Relaxed structures: P63/mmc MoS2(0001) on P-3m1 CaZn2P2(0001)

7 cells of MoS2(0001) on 4 of CaZn2P2(0001), with [1-540] along [11-20]; the film is strained by −4.7% and −4.7% in the plane and +2.8% along its normal. The learned potential PET-MAD placed the film on the substrate, for up to three pairs of terminations. DFT then relaxed up to 6 Å on each side of the interface, with the rest of the substrate held and the rest of the film rigid, and the same atoms of each slab alone.

The strained slab of P63/mmc MoS2(0001) alone (28 Mo and 56 S atoms), relaxed in r2SCAN+rVV10:
84
Lattice="8.0074 0 0 -4.0037 6.9347 0 0 0 35.84" pbc="T T F"
S 5.91 0.5 6.838
S 0.762 1.491 6.837
S 3.622 2.482 6.837
S -1.526 3.472 6.837
S 1.334 4.463 6.838
S 4.194 5.454 6.837
S -0.953 6.444 6.837
Mo 7.625 0.171 8.443
Mo 2.477 1.161 8.443
Mo 5.337 2.152 8.443
Mo 0.189 3.142 8.443
Mo 3.049 4.133 8.443
Mo -2.099 5.124 8.443
Mo 0.761 6.114 8.443
S 5.91 0.5 10.05
S 0.763 1.49 10.05
S 3.622 2.481 10.05
S -1.525 3.472 10.05
S 1.334 4.462 10.05
S 4.194 5.453 10.05
S -0.954 6.444 10.05
S 7.621 0.163 13.127
S 2.474 1.153 13.127
S 5.333 2.144 13.127
S 0.186 3.134 13.127
S 3.046 4.125 13.127
S -2.102 5.116 13.127
S 0.758 6.106 13.127
Mo 5.905 0.492 14.727
Mo 0.757 1.483 14.727
Mo 3.617 2.474 14.727
Mo -1.53 3.464 14.727
Mo 1.329 4.455 14.727
Mo 4.189 5.446 14.727
Mo -0.958 6.436 14.727
S 7.621 0.163 16.33
S 2.474 1.154 16.33
S 5.333 2.144 16.33
S 0.186 3.135 16.33
S 3.046 4.126 16.33
S -2.102 5.117 16.33
S 0.758 6.107 16.33
S 5.904 0.498 19.51
S 0.756 1.488 19.51
S 3.616 2.479 19.51
S -1.532 3.47 19.51
S 1.328 4.46 19.51
S 4.188 5.451 19.51
S -0.96 6.442 19.51
Mo 7.62 0.167 21.111
Mo 2.473 1.158 21.111
Mo 5.332 2.148 21.111
Mo 0.185 3.139 21.111
Mo 3.045 4.13 21.111
Mo -2.103 5.12 21.111
Mo 0.757 6.111 21.111
S 5.904 0.497 22.712
S 0.757 1.488 22.712
S 3.617 2.479 22.712
S -1.531 3.469 22.712
S 1.329 4.46 22.712
S 4.189 5.451 22.712
S -0.959 6.441 22.712
S 7.611 0.162 25.754
S 2.463 1.152 25.754
S 5.323 2.143 25.754
S 0.175 3.134 25.754
S 3.035 4.124 25.754
S -2.113 5.115 25.754
S 0.747 6.106 25.754
Mo 5.894 0.49 27.357
Mo 0.747 1.481 27.357
Mo 3.606 2.471 27.357
Mo -1.541 3.462 27.357
Mo 1.319 4.453 27.357
Mo 4.178 5.444 27.357
Mo -0.969 6.434 27.357
S 7.611 0.162 28.961
S 2.464 1.153 28.961
S 5.324 2.143 28.961
S 0.176 3.134 28.961
S 3.036 4.125 28.961
S -2.112 5.115 28.961
S 0.748 6.106 28.961
